Relaxed structures: NaCrTiS4

In NaCrTiS4 at 2.5 GPa, every Cr atom was replaced by Fe or Ni. Each began in the structure of NaCrTiS4, and the atoms and the lattice relaxed at 2.5 GPa within its symmetry.

NaCrTiS4 (Cm), at 2.5 GPa, spin-polarized, relaxed in PBEsol:
{"group": "Cm", "cell": {"a": 13.439, "b": 3.405, "c": 5.726, "beta": 97.71}, "sites": [["Cr", "2a", 0.2516, 0, 0.1444], ["Na", "2a", 0, 0, 0.9973], ["S", "2a", 0.1393, 0, 0.4274], ["S", "2a", 0.1556, 0.5, 0.9404], ["S", "2a", 0.3475, 0, 0.8291], ["S", "2a", 0.3597, 0.5, 0.3249], ["Ti", "2a", 0.2487, 0.5, 0.5983]]}

NaCrTiS4 (Cm), at 2.5 GPa, spin-polarized, relaxed in HISS:
{"group": "Cm", "cell": {"a": 13.441, "b": 3.458, "c": 5.877, "beta": 96.82}, "sites": [["Cr", "2a", 0.2484, 0.5, 0.8709], ["Na", "2a", 0.0005, 0, 0.9822], ["S", "2a", 0.1463, 0, 0.679], ["S", "2a", 0.1496, 0.5, 0.1828], ["S", "2a", 0.3477, 0, 0.0662], ["S", "2a", 0.3543, 0.5, 0.5682], ["Ti", "2a", 0.2508, 0, 0.3889]]}

NaFeTiS4 (Cm), at 2.5 GPa, spin-polarized, relaxed in PBEsol:
{"group": "Cm", "cell": {"a": 13.623, "b": 3.271, "c": 5.541, "beta": 98.55}, "sites": [["Fe", "2a", 0.2458, 0.5, 0.8296], ["Na", "2a", 0.4987, 0.5, 0.0302], ["S", "2a", 0.1384, 0, 0.6747], ["S", "2a", 0.1583, 0.5, 0.1521], ["S", "2a", 0.3363, 0, 0.0499], ["S", "2a", 0.3659, 0.5, 0.5865], ["Ti", "2a", 0.2542, 0, 0.4152]]}

NaFeTiS4 (Cm), at 2.5 GPa, spin-polarized, relaxed in HISS:
{"group": "Cm", "cell": {"a": 13.496, "b": 3.405, "c": 5.72, "beta": 97.12}, "sites": [["Fe", "2a", 0.2513, 0, 0.1361], ["Na", "2a", 0.0011, 0, 0.0038], ["S", "2a", 0.1433, 0, 0.4267], ["S", "2a", 0.1582, 0.5, 0.9481], ["S", "2a", 0.3464, 0, 0.8304], ["S", "2a", 0.3537, 0.5, 0.315], ["Ti", "2a", 0.2486, 0.5, 0.6017]]}

NaFeTiS4 (Cm), at 2.5 GPa, spin-polarized, relaxed in HSE06:
{"group": "Cm", "cell": {"a": 13.569, "b": 3.391, "c": 5.678, "beta": 97.96}, "sites": [["Fe", "2a", 0.2481, 0.5, 0.8554], ["Na", "2a", 0.499, 0.5, 0.0067], ["S", "2a", 0.1427, 0, 0.6793], ["S", "2a", 0.1556, 0.5, 0.1636], ["S", "2a", 0.3402, 0, 0.0513], ["S", "2a", 0.3599, 0.5, 0.5751], ["Ti", "2a", 0.252, 0, 0.4069]]}

NaNiTiS4 (Cm), at 2.5 GPa, relaxed in PBEsol:
{"group": "Cm", "cell": {"a": 13.445, "b": 3.358, "c": 5.56, "beta": 99.07}, "sites": [["Na", "2a", 0.0018, 0, 0.9695], ["Ni", "2a", 0.2535, 0, 0.1632], ["S", "2a", 0.1324, 0, 0.4295], ["S", "2a", 0.1636, 0.5, 0.9501], ["S", "2a", 0.343, 0, 0.8382], ["S", "2a", 0.3616, 0.5, 0.3287], ["Ti", "2a", 0.2467, 0.5, 0.5825]]}

NaNiTiS4 (Cm), at 2.5 GPa, relaxed in r2SCAN:
{"group": "Cm", "cell": {"a": 13.384, "b": 3.406, "c": 5.74, "beta": 97.91}, "sites": [["Na", "2a", 0.0014, 0, 0.9979], ["Ni", "2a", 0.2525, 0, 0.1461], ["S", "2a", 0.1375, 0, 0.4281], ["S", "2a", 0.1601, 0.5, 0.9469], ["S", "2a", 0.3461, 0, 0.8306], ["S", "2a", 0.3567, 0.5, 0.3191], ["Ti", "2a", 0.2482, 0.5, 0.5931]]}

NaNiTiS4 (Cm), at 2.5 GPa, relaxed in HSE06:
{"group": "Cm", "cell": {"a": 13.417, "b": 3.366, "c": 5.729, "beta": 98.06}, "sites": [["Na", "2a", 0.0039, 0, 0.9935], ["Ni", "2a", 0.256, 0, 0.1448], ["S", "2a", 0.1297, 0, 0.4516], ["S", "2a", 0.1656, 0.5, 0.9563], ["S", "2a", 0.3479, 0, 0.8139], ["S", "2a", 0.3545, 0.5, 0.3139], ["Ti", "2a", 0.2449, 0.5, 0.5877]]}
